Relaxed structures: amorphous SiO2/HfO2 with an oxide layer of 75% Ge and 25% Hg

Each slab has the added oxide between SiO2 below and HfO2 above. Learned potentials melted, quenched and relaxed it. DFT then relaxed only its middle, for up to 12 steps.

A slab (Ge6Hf24Hg2O110Si24), relaxed in r2SCAN:
166
Lattice="10.5 0 0 0 10.5 0 0 0 29" pbc="T T F"
O 4.412 6.795 5.223
O 7.144 5.593 5.324
O 6.762 8.245 5.362
O 9.366 8.758 5.371
O 7.743 0.365 5.557
O 1.712 7.989 5.553
Si 6.051 6.814 5.738
O 9.973 4.476 5.806
O 1.966 5.513 5.759
Si 2.872 6.86 5.944
Si 7.913 9.271 5.952
O 7.751 3.126 6.102
Si 8.308 4.665 6.128
O 5.55 1.588 6.233
Si 0.274 8.526 6.191
Si 7.18 1.645 6.432
Si 0.908 4.649 6.665
O 0.64 10.018 6.682
O 3.124 0.401 6.783
O 1.903 3.441 7.188
O 5.881 6.712 7.35
Si 4.538 0.977 7.351
O 10.245 7.582 7.391
O 8.402 5.485 7.525
O 3.268 7.054 7.521
O 7.734 9.245 7.6
Si 1.796 0.036 7.653
O 4.245 4.676 7.726
O 7.498 1.3 8.01
O 0.429 5.288 8.097
Si 4.544 6.226 8.108
Si 3.195 3.532 8.2
Si 9.655 6.299 8.176
O 5.365 10.351 8.201
O 4.045 2.17 8.309
O 1.057 1.199 8.548
Si 6.973 10.341 8.559
O 2.264 9.379 8.699
O 2.657 4.017 9.619
O 4.742 6.373 9.693
O 9.259 6.61 9.66
Si 0.812 1.092 10.173
O 6.924 10.331 10.174
Hg 8.142 3.225 10.339
Si 2.81 9.533 10.254
O 4.378 9.745 10.598
O 9.986 0.275 10.651
O 2.138 0.411 10.784
O 0.764 2.574 10.809
Si 1.97 3.652 11.005
O 7.006 6.517 10.985
Si 5.471 5.995 11.1
Si 8.567 6.874 11.087
O 2.182 8.294 11.088
Si 5.642 0.061 11.229
O 5.418 4.367 11.347
O 8.998 8.404 11.341
O 5.344 1.664 11.468
O 1.223 4.931 11.606
Si 9.64 9.772 11.912
O 3.15 3.128 11.968
O 9.24 5.813 12.116
Si 4.782 3.063 12.164
O 4.73 6.84 12.235
Si 1.639 8.361 12.63
O 6.074 9.845 12.601
Si 0.234 5.6 12.68
O 0.525 9.524 12.717
O 8.572 10.38 12.955
O 0.887 7.005 13.054
O 7.666 7.928 13.647
O 2.908 8.505 13.611
Si 7.318 9.539 13.612
O 5.074 3.2 13.731
Ge 4.126 7.269 13.816
O 0.2 4.715 14.047
O 2.418 1.332 14.215
Hg 1.325 2.973 14.206
O 3.658 5.71 14.46
O 5.369 7.959 14.791
O 6.586 5.396 15.056
Ge 7.478 6.907 15.097
O 7.091 10.002 15.14
O 4.699 0.116 15.232
Hf 4.867 4.459 15.333
O 9.162 6.568 15.366
Ge 3.399 1.162 15.655
Hf 0.375 5.788 15.983
O 1.645 7.279 16.078
Ge 5.608 9.3 16.051
O 1.552 4.156 16.181
O 3.869 2.758 16.355
O 7.04 7.832 16.586
O 2.51 0.15 16.77
O 4.389 8.489 17.227
O 4.421 5.131 17.264
O 9.738 5.128 17.58
O 6.11 10.108 17.621
O 9.174 2.254 17.808
O 6.671 2.453 17.903
Hf 2.649 3.952 17.868
Hf 2.413 7.829 17.902
O 0.813 9.122 17.879
O 1.743 5.823 18.047
O 1.653 2.157 18.128
O 7.08 5.802 18.1
Hf 7.826 0.655 18.248
O 8.498 9.218 18.177
Hf 8.089 3.997 18.294
Ge 7.722 7.548 18.27
Ge 2.409 0.504 18.493
O 4.048 1.015 19.003
Hf 5.233 5.662 19.133
O 3.007 9.399 19.121
Hf 5.009 9.293 19.188
O 4.004 7.187 19.284
O 9.184 7.195 19.272
Hf 0.002 2.249 19.393
O 4.085 3.926 19.412
Hf 0.143 5.681 19.403
Hf 10.195 9.131 19.423
Hf 5.381 2.373 19.462
O 6.481 7.775 19.578
O 9.28 0.554 19.661
O 1.351 3.998 19.787
O 9.308 3.978 19.816
O 1.236 0.493 19.875
O 6.537 0.558 19.869
O 6.626 4.059 19.887
O 1.16 7.49 19.866
O 0.13 2.266 21.504
O 5.376 2.268 21.528
O 0.128 5.765 21.504
O 5.375 5.767 21.527
O 0.128 9.265 21.504
O 5.375 9.266 21.528
O 2.658 2.26 21.713
O 7.903 2.269 21.712
O 2.656 5.761 21.711
O 7.902 5.766 21.712
O 2.657 9.262 21.714
O 7.9 9.267 21.714
Hf 1.543 0.511 21.992
Hf 6.787 0.518 22.009
Hf 1.543 4.011 21.989
Hf 6.787 4.016 22.01
Hf 1.542 7.512 21.989
Hf 6.787 7.515 22.009
Hf 4.123 2.26 23.111
Hf 9.38 2.266 23.092
Hf 4.122 5.761 23.109
Hf 9.38 5.765 23.091
Hf 4.123 9.261 23.111
Hf 9.379 9.265 23.092
O 0.17 0.515 23.46
O 2.974 0.51 23.532
O 5.418 0.514 23.484
O 8.232 0.519 23.527
O 0.173 4.012 23.46
O 2.975 4.011 23.527
O 5.418 4.014 23.485
O 8.233 4.018 23.528
O 0.172 7.516 23.459
O 2.975 7.51 23.527
O 5.418 7.512 23.484
O 8.233 7.515 23.526

A slab (Ge6Hf24Hg2O110Si24), relaxed in r2SCAN:
166
Lattice="10.5 0 0 0 10.5 0 0 0 29" pbc="T T F"
O 4.008 6.889 5.195
O 0.987 2.714 5.333
O 1.86 5.415 5.322
O 1.375 8.033 5.379
O 0.278 0.039 5.526
O 5.607 4.732 5.566
O 6.736 7.254 5.58
O 9.162 8.438 5.733
Si 2.464 6.873 5.792
O 5.872 1.86 5.916
Si 5.41 6.345 5.889
Si 0.933 4.253 5.955
Si 0.179 8.973 6.032
O 9.908 4.815 6.06
Si 1.073 1.298 6.185
O 6.916 9.828 6.179
O 2.594 0.757 6.406
Si 6.163 3.413 6.383
O 7.766 3.491 6.401
Si 7.649 8.38 6.371
Si 6.219 0.589 6.913
Si 8.824 4.387 7.201
O 2.664 7.051 7.412
O 1.383 4.031 7.484
O 5.21 6.527 7.488
O 4.829 0.07 7.609
O 0.377 8.959 7.631
O 0.527 1.597 7.715
Si 3.307 0.58 7.861
O 5.564 3.476 7.883
O 8.032 5.595 7.881
O 7.292 1.156 8.025
O 7.77 8.082 7.981
Si 3.836 6.4 8.339
O 9.531 3.603 8.441
O 3.392 2.081 8.484
Si 0.557 3.048 8.463
O 3.46 4.846 8.462
Si 4.21 3.451 8.747
O 2.446 10.055 8.823
Si 7.929 6.796 8.943
Si 1.109 9.183 9.041
Si 7.198 1.402 9.647
O 4.113 7.176 9.743
O 1.297 7.687 9.68
O 1.226 2.971 9.913
O 6.657 6.423 9.876
O 9.171 7.121 9.939
O 0.19 9.91 10.142
O 8.559 0.777 10.184
O 5.723 0.886 10.218
O 4.533 3.38 10.325
O 0.397 5.325 10.436
Si 0.159 6.898 10.541
O 7.021 2.794 10.554
Si 5.473 7.183 10.648
Si 5.498 2.317 11.058
Si 1.147 4.066 11.128
O 6.046 8.627 11.078
Si 9.513 10.41 11.097
O 8.621 9.179 11.644
O 2.553 4.515 11.754
O 4.97 6.434 12.039
O 0.544 7.342 12.108
O 0.171 3.384 12.216
Hg 2.754 6.596 12.241
Si 7.179 8.795 12.251
O 10.11 0.596 12.408
O 2.235 1.419 12.556
O 4.998 2.064 12.575
O 7.422 7.29 12.899
Ge 0.612 1.895 12.995
Ge 3.734 1.147 13.418
O 6.725 9.806 13.385
O 4.144 9.949 13.504
Ge 5.988 6.49 13.558
Hg 10.4 8.269 13.775
O 6.153 4.858 13.983
O 5.1 7.606 14.538
O 0.238 2.188 14.643
Ge 5.479 9.366 14.656
O 8.479 3.658 14.917
O 8.383 1.01 14.986
O 3.376 1.569 15.074
Si 9.276 2.314 15.38
Ge 6.882 4.16 15.467
O 9.858 9.055 15.473
O 6.871 9.274 15.884
Ge 8.438 10.045 15.909
O 6.01 2.818 16.086
O 4.587 9.939 16.137
Si 3.278 0.439 16.263
O 1.919 10.121 16.366
O 6.859 5.463 16.594
O 9.621 2.262 16.921
O 9.037 10.283 17.55
O 3.719 1.215 17.667
O 1.777 7.693 17.765
O 1.762 4.448 17.861
O 4.479 7.746 17.861
Hf 0.61 9.462 17.872
O 6.587 0.752 17.956
Hf 5.51 2.49 18.015
O 4.658 4.396 17.998
O 9.699 4.605 18.005
O 9.808 7.755 17.972
O 6.99 7.863 18.01
Hf 5.757 6.179 18.143
Hf 5.766 9.417 18.139
O 1.03 0.965 18.35
Hf 0.461 2.89 18.28
Hf 0.561 6.151 18.371
O 7.172 2.877 19.092
Hf 8.265 0.729 19.292
Hf 3.167 4.402 19.427
Hf 3.111 7.842 19.374
Hf 8.432 7.919 19.426
Hf 2.761 0.927 19.531
Hf 8.404 4.391 19.49
O 7.201 5.959 19.525
O 1.918 9.517 19.499
O 7.166 9.617 19.734
O 4.439 9.662 19.723
O 4.425 2.514 19.833
O 9.642 2.574 19.831
O 1.922 2.777 19.794
O 1.972 6.122 19.798
O 9.703 9.673 19.836
O 4.489 6.138 19.887
O 9.739 6.179 19.965
O 3.315 0.869 21.544
O 8.565 0.872 21.532
O 3.314 4.368 21.544
O 8.569 4.374 21.529
O 3.311 7.876 21.544
O 8.565 7.883 21.53
O 0.597 0.873 21.735
O 5.843 0.87 21.738
O 0.597 4.37 21.732
O 5.843 4.373 21.73
O 0.594 7.874 21.737
O 5.84 7.873 21.731
Hf 4.729 2.621 22.024
Hf 9.982 2.621 22.015
Hf 4.728 6.122 22.024
Hf 9.984 6.122 22.013
Hf 4.726 9.622 22.027
Hf 9.98 9.625 22.017
Hf 2.066 0.87 23.13
Hf 7.32 0.871 23.12
Hf 2.065 4.368 23.128
Hf 7.319 4.373 23.114
Hf 2.064 7.871 23.13
Hf 7.318 7.873 23.116
O 3.363 2.617 23.5
O 6.173 2.625 23.545
O 8.613 2.623 23.485
O 0.921 6.119 23.546
O 3.363 6.12 23.5
O 6.174 6.124 23.544
O 8.616 6.125 23.483
O 3.362 9.621 23.505
O 6.172 9.62 23.549
O 8.614 9.625 23.493
O 0.918 2.622 23.551
O 0.919 9.623 23.551

A slab (Ge6Hf24Hg2O110Si24), relaxed in r2SCAN:
166
Lattice="10.5 0 0 0 10.5 0 0 0 29" pbc="T T F"
O 7.545 0.778 5.173
O 10.329 0.141 5.289
O 1.851 8.677 5.401
O 4.796 1.503 5.517
O 2.401 5.958 5.619
O 2.276 0.732 5.667
O 6.737 3.185 5.685
Si 8.825 0.057 5.902
Si 6.364 1.635 5.93
O 4.416 7.71 5.902
O 8.548 8.969 5.897
Si 1.202 10.078 5.995
O 6.147 5.694 6.097
Si 2.773 7.508 6.055
O 2.776 3.269 6.177
Si 3.366 1.736 6.284
O 0.393 4.509 6.633
Si 2.027 4.667 6.587
Si 6.69 4.343 6.798
O 9.346 6.672 6.838
Si 5.548 6.995 6.859
Si 8.456 7.984 7.163
O 8.212 4.478 7.34
O 8.913 0.657 7.434
Si 9.656 5.201 7.449
O 6.854 7.806 7.371
O 6.475 1.238 7.513
O 0.888 9.844 7.585
O 2.497 7.604 7.654
O 3.584 1.217 7.8
O 5.593 3.934 7.94
O 2.55 5.073 8.075
O 4.798 6.534 8.219
Si 7.773 1.135 8.496
O 9.142 8.653 8.467
Si 3.217 6.475 8.565
Si 0.05 9.358 8.887
O 10.115 5.268 8.996
O 8.294 2.521 9.167
Si 3.928 1.088 9.387
Si 5.393 3.673 9.521
O 5.188 2.072 9.734
O 0.94 8.306 9.744
O 7.41 0.213 9.78
O 10.223 0.095 9.89
O 4.357 10.112 9.985
O 4.061 4.261 10.146
O 6.708 4.313 10.23
O 2.894 6.508 10.151
O 2.641 1.53 10.295
Si 7.95 3.325 10.548
Si 10.475 4.976 10.534
O 1.442 4.302 10.662
Si 2.877 5.04 10.881
O 9.276 4.047 11.114
Si 0.732 7.827 11.284
Si 7.32 0.654 11.354
O 0.1 6.35 11.372
Si 10.117 10.419 11.508
O 7.316 2.261 11.584
Si 4.599 9.829 11.6
O 10.09 8.836 11.841
Si 2.352 1.281 11.886
O 6.057 10.424 12.01
O 8.699 0.323 12.132
O 0.847 0.738 12.131
O 4.49 8.307 12.156
O 1.95 8.14 12.254
O 3.447 0.183 12.385
O 3.231 5.204 12.442
O 2.459 2.592 12.8
O 5.183 3.376 13.265
Ge 3.252 7.982 13.415
Ge 3.52 3.796 13.49
O 8.434 7.138 13.939
Hg 9.921 8.445 14.43
O 2.448 6.857 14.464
Hg 6.304 2.721 14.737
O 4.261 8.795 14.695
O 1.094 9.564 14.717
O 8.722 4.5 14.801
O 3.049 4.149 15.102
Si 8.322 6.073 15.146
O 0.163 1.739 15.431
Ge 1.292 0.443 15.722
O 6.889 5.977 15.942
O 2.941 0.956 15.951
Hf 2.211 5.678 16.025
O 7.596 2.038 16.113
Hf 9.553 3.242 16.088
O 9.357 6.67 16.266
Ge 4.463 8.394 16.361
O 0.48 4.621 16.564
O 4.036 6.682 16.762
O 5.864 9.043 17.268
O 1.362 7.227 17.354
O 3.416 9.243 17.535
O 1.041 10.297 17.522
Hf 7.29 0.791 17.711
O 8.643 4.406 17.712
O 8.629 9.839 17.713
Hf 3.361 0.89 17.916
O 5.287 1.373 17.875
O 9.311 1.866 17.878
O 5.252 4.472 17.941
O 2.568 4.949 17.949
Hf 6.953 5.677 17.898
O 1.61 2.113 18.017
Hf 10.205 6.16 17.977
Ge 0.231 1.051 18.632
Ge 3.997 5.924 18.558
O 8.292 6.974 18.674
O 5.585 6.857 18.915
Hf 1.744 8.58 18.884
O 7.223 2.064 19.33
Hf 5.072 8.803 19.268
Hf 8.795 8.779 19.336
Hf 5.397 3.12 19.414
Hf 1.897 3.592 19.392
O 3.289 7.408 19.418
O 0.047 7.654 19.404
O 3.546 2.319 19.49
Hf 8.857 3.331 19.457
O 0.052 4.807 19.639
O 6.906 9.759 19.726
O 3.468 10.091 19.739
O 7.099 4.584 19.828
O 0.015 10.149 19.766
O 0.123 2.298 19.953
O 3.735 4.774 19.966
O 1.796 3.608 21.488
O 5.298 3.607 21.485
O 8.8 3.609 21.483
O 1.79 8.859 21.48
O 5.299 8.857 21.48
O 8.809 8.859 21.48
O 1.797 0.886 21.674
O 5.298 0.883 21.676
O 8.8 0.886 21.671
O 1.795 6.134 21.676
O 5.296 6.132 21.677
O 8.797 6.135 21.672
Hf 0.045 5.017 21.968
Hf 3.544 5.018 21.97
Hf 7.047 5.019 21.967
Hf 0.048 10.267 21.965
Hf 3.545 10.272 21.963
Hf 7.05 10.27 21.962
Hf 1.797 2.352 23.069
Hf 5.298 2.354 23.067
Hf 8.8 2.353 23.065
Hf 1.794 7.606 23.064
Hf 5.297 7.605 23.064
Hf 8.799 7.605 23.063
O 0.043 3.645 23.441
O 3.547 3.648 23.443
O 7.049 3.647 23.438
O 0.048 8.897 23.443
O 3.543 8.898 23.431
O 7.05 8.898 23.432
O 0.047 1.202 23.492
O 3.547 1.206 23.491
O 7.049 1.206 23.49
O 0.044 6.453 23.492
O 3.546 6.459 23.492
O 7.047 6.457 23.49

A slab (Ge6Hf24Hg2O110Si24), relaxed in r2SCAN:
166
Lattice="10.5 0 0 0 10.5 0 0 0 29" pbc="T T F"
O 3.939 5.173 5.237
O 6.318 6.711 5.214
O 8.316 8.392 5.392
O 9.181 1.003 5.534
O 1.421 1.264 5.468
O 1.202 4.577 5.532
O 3.978 0.631 5.669
O 8.992 4.563 5.73
O 10.44 6.802 5.74
O 5.67 9.144 5.7
O 0.269 9.429 5.668
O 6.534 1.057 5.893
Si 5.37 5.598 5.905
Si 6.825 8.054 5.975
Si 0.126 0.5 6.051
O 6.305 4.277 6.062
Si 2.709 4.539 6.125
Si 9.786 8.22 6.099
Si 10.389 5.257 6.213
Si 5.329 0.082 6.343
Si 2.78 1.459 6.337
O 3.137 3.019 6.422
Si 7.97 1.132 6.615
Si 7.769 4.099 6.72
O 8.038 2.604 7.25
O 4.993 6.322 7.306
O 2.613 5.385 7.509
O 7.034 8.044 7.604
O 0.086 0.824 7.664
O 9.595 8.329 7.714
O 8.042 10.459 7.727
O 2.591 0.856 7.838
O 10.423 5.112 7.847
O 5.168 0.045 7.966
O 7.86 4.992 8.07
Si 3.793 6.082 8.349
Si 8.206 8.943 8.293
Si 1.27 0.757 8.765
Si 9.235 4.966 8.939
O 3.43 7.447 9.098
O 4.471 4.868 9.187
Si 4.941 0.523 9.512
O 0.873 9.824 9.484
O 4.781 2.163 9.633
O 9.573 6.406 9.63
O 8.081 8.59 9.87
O 1.353 1.801 10.002
O 3.73 10.026 10.012
Si 4.832 3.711 10.225
O 8.859 4.051 10.228
Si 3.543 8.426 10.4
O 6.17 0.159 10.523
Si 8.857 7.382 10.67
O 6.289 4.079 10.891
Si 0.777 9.208 10.992
O 2.098 8.305 11.167
O 3.628 3.891 11.259
Si 7.753 4.622 11.326
O 4.657 7.914 11.433
O 10.015 8.265 11.428
O 7.93 6.263 11.505
Si 1.095 1.594 11.612
O 0.86 0.02 11.966
O 10.256 2.41 11.951
Si 6.562 0.362 12.081
O 7.921 1.241 12.09
O 2.257 2.181 12.561
Si 3.038 3.619 12.714
O 8.157 3.811 12.723
Si 8.895 2.316 12.766
O 5.343 1.08 12.873
O 6.892 9.455 12.853
O 2.058 4.799 13.195
Hg 3.882 8.338 13.318
O 4.292 3.563 13.719
O 9.161 2.048 14.337
Ge 5.112 2.143 14.283
Ge 6.999 8.991 14.531
O 0.571 7.223 14.579
O 6.455 5.176 14.722
O 9.899 4.609 14.778
O 8.198 7.702 14.763
Hf 1.156 5.322 14.853
O 6.625 2.448 15.01
Hg 2.352 9.568 14.996
O 5.637 8.07 15.11
O 10.119 9.813 15.128
O 3.839 1.37 15.206
Hf 8.024 3.975 15.172
Ge 9.82 8.109 15.363
O 7.389 10.259 15.653
Hf 9.001 0.816 15.964
O 2.235 3.553 16.045
Hf 6.31 6.418 16.153
O 2.146 5.995 16.527
Ge 2.871 1.943 16.625
O 8.014 5.427 16.612
O 2.035 0.342 16.739
O 8.638 2.713 16.878
O 9.613 7.748 17.096
O 4.889 5.671 17.352
O 9.964 0.373 17.688
Ge 1.692 4.339 17.695
O 0.028 4.855 17.712
O 4.105 1.407 17.823
O 4.557 8.512 17.848
O 6.236 3.336 18.087
Hf 3.192 6.818 18.058
O 1.718 2.583 18.165
Hf 9.029 5.957 18.288
O 1.956 8.357 18.288
Hf 3.108 9.998 18.367
O 6.89 6.821 18.476
Ge 8.117 2.924 18.588
Hf 9.476 9.024 18.766
O 7.577 9.291 18.776
O 2.587 5.136 18.955
O 7.372 1.422 19.125
Hf 5.77 5.052 19.188
Hf 0.461 1.406 19.319
Hf 5.437 1.779 19.311
O 7.852 4.606 19.289
Hf 5.888 8.466 19.349
O 2.033 0.288 19.726
O 9.635 2.914 19.652
O 9.541 7.223 19.753
O 4.769 10.294 19.791
O 4.597 6.809 19.852
O 4.641 3.485 19.977
O 9.804 10.423 20.06
O 0.545 1.65 21.543
O 5.796 1.651 21.545
O 0.546 5.159 21.541
O 5.796 5.156 21.545
O 0.548 8.657 21.542
O 5.797 8.656 21.545
O 3.269 1.66 21.738
O 8.518 1.661 21.738
O 3.269 5.159 21.739
O 8.517 5.16 21.737
O 3.269 8.659 21.738
O 8.52 8.658 21.738
Hf 4.383 3.41 22.031
Hf 9.632 3.411 22.028
Hf 4.384 6.911 22.028
Hf 9.634 6.909 22.026
Hf 4.384 10.409 22.028
Hf 9.634 10.41 22.026
Hf 1.798 1.657 23.127
Hf 7.048 1.657 23.129
Hf 1.797 5.158 23.127
Hf 7.049 5.159 23.129
Hf 1.798 8.658 23.127
Hf 7.05 8.658 23.128
O 0.505 3.411 23.497
O 5.755 3.408 23.503
O 0.505 6.911 23.499
O 5.755 6.912 23.501
O 0.505 10.409 23.499
O 5.756 10.41 23.501
O 2.946 3.408 23.555
O 8.197 3.41 23.555
O 2.946 6.908 23.552
O 8.197 6.907 23.553
O 2.946 10.409 23.552
O 8.197 10.408 23.551

A slab (Ge6Hf24Hg2O110Si24), relaxed in r2SCAN:
166
Lattice="10.5 0 0 0 10.5 0 0 0 29" pbc="T T F"
O 1.486 5.811 5.054
O 1.448 0.438 5.347
O 2.027 2.975 5.31
O 0.643 8.482 5.41
O 9.312 0.175 5.728
O 3.98 1.221 5.725
O 10.128 4.132 5.806
Si 1.259 4.335 5.767
O 6.756 0.891 5.891
Si 2.407 1.551 6.043
Si 1.515 7.2 5.963
O 5.111 9.277 5.971
Si 0.287 9.986 5.97
O 3.102 7.544 6.176
Si 5.26 0.381 6.296
Si 8.188 0.898 6.702
Si 4.492 8.036 6.854
O 8.543 2.497 7.029
O 7.865 5.227 6.983
Si 9.067 4.085 7.062
O 5.612 6.841 7.05
O 1.867 4.511 7.27
O 0.76 6.857 7.369
O 0.387 9.993 7.593
O 2.063 1.444 7.674
Si 6.961 6.324 7.849
O 5.217 0.581 7.896
O 8.077 10.421 8.048
Si 0.943 5.465 8.19
O 10.018 4.666 8.313
O 7.754 7.709 8.281
O 4.125 8.691 8.311
Si 0.948 0.635 8.594
O 10.323 1.72 9.031
Si 7.712 9.16 8.997
Si 4.861 9.972 9.004
O 6.673 5.41 9.188
O 6.243 9.399 9.639
O 1.518 5.669 9.675
O 8.387 3.329 9.852
O 1.425 10.446 9.938
O 4.057 0.261 10.131
O 8.738 9.107 10.25
Si 9.563 2.322 10.332
Si 7.524 4.625 10.344
O 1.551 8.031 10.72
O 8.512 5.72 10.982
O 8.839 1.106 11.135
Si 1.527 6.472 11.08
O 0.151 2.978 11.34
Si 1.401 9.517 11.259
O 2.574 2.078 11.49
O 6.577 4.005 11.506
Si 9.023 10.056 11.516
Si 3.526 0.767 11.564
O 2.859 6.154 11.927
O 0.297 6.141 12.049
O 0.008 9.735 12.058
O 2.636 10.029 12.168
Si 1.373 2.712 12.382
Si 9.268 5.812 12.42
O 4.788 1.095 12.497
O 5.937 6.301 12.613
O 4.327 4.163 12.736
O 7.959 9.748 12.73
Si 5.838 4.695 12.761
O 1.798 4.082 13.13
Si 3.068 5.082 13.117
O 9.103 4.391 13.212
O 8.643 7.031 13.263
O 1.01 1.703 13.587
Hf 6.807 7.763 13.579
O 5.422 9.21 13.834
Ge 5.14 0.389 14.039
O 6.411 4.232 14.245
Ge 8.038 0.053 14.345
O 9.151 1.386 14.376
O 6.67 1.133 14.524
O 3.454 5.802 14.526
Hf 8.356 3.529 14.808
Si 0.316 1.54 15.045
O 3.908 0.947 15.103
O 1.743 7.951 15.104
O 7.923 9.04 15.201
O 6.236 6.982 15.316
O 0.236 10.447 15.527
O 10.142 2.949 15.731
O 8.39 5.306 15.673
Ge 2.608 6.571 15.873
O 1.712 1.987 16.122
Hf 6.096 5.104 16.221
Ge 1.166 9.156 16.234
O 1.41 5.356 16.276
Hg 9.705 6.635 16.363
Ge 3.112 1.01 16.625
O 7.17 3.397 16.699
Hf 6.856 8.285 16.845
O 4.433 4.528 17.109
O 3.658 7.132 17.137
O 2.516 9.919 17.067
O 6.072 10.023 17.184
Hf 0.888 3.646 17.261
O 0.287 8.119 17.351
O 6.732 6.378 17.725
O 3.872 1.756 17.965
O 8.414 8.803 17.998
O 9.667 4.433 18.075
O 8.501 1.27 18.339
O 0.804 2.301 18.75
Hf 7.564 3.109 18.661
Hg 3.655 8.529 18.817
O 1.841 4.636 18.904
Hf 7.105 10.285 18.901
Hf 3.9 4.644 18.998
O 6.187 8.428 19.217
O 6.15 4.429 19.289
O 6.141 1.567 19.36
Hf 9.928 8.434 19.438
O 0.564 10.002 19.401
Hf 10.071 1.192 19.694
Ge 4.38 1.413 19.695
Hf 6.457 6.494 19.701
O 0.582 6.851 19.719
Hf 10.488 5.048 19.806
O 4.296 6.383 19.874
O 3.773 10.304 20.083
O 3.71 2.966 20.194
O 8.933 3.138 20.206
O 8.491 6.517 20.15
O 8.635 10.007 20.266
O 10.098 1.333 21.843
O 10.1 4.83 21.846
O 10.103 8.327 21.847
O 4.851 1.324 21.855
O 4.855 4.826 21.852
O 4.856 8.318 21.858
O 2.325 1.319 22.038
O 7.571 1.334 22.046
O 2.325 4.818 22.04
O 2.329 8.317 22.045
O 7.573 8.33 22.05
O 7.573 4.835 22.051
Hf 3.441 3.07 22.332
Hf 8.687 3.083 22.331
Hf 3.443 6.567 22.335
Hf 8.688 6.582 22.335
Hf 3.441 10.07 22.337
Hf 8.686 10.082 22.329
Hf 0.851 1.321 23.427
Hf 6.103 1.328 23.44
Hf 0.852 4.819 23.43
Hf 6.102 4.829 23.442
Hf 0.853 8.319 23.431
Hf 6.104 8.326 23.444
O 4.808 3.078 23.809
O 10.059 3.078 23.803
O 4.805 6.57 23.817
O 10.057 6.577 23.808
O 4.805 10.076 23.816
O 10.056 10.082 23.801
O 2 3.067 23.853
O 7.251 3.08 23.862
O 1.998 6.566 23.854
O 7.25 6.582 23.868
O 1.996 10.069 23.854
O 7.248 10.08 23.859
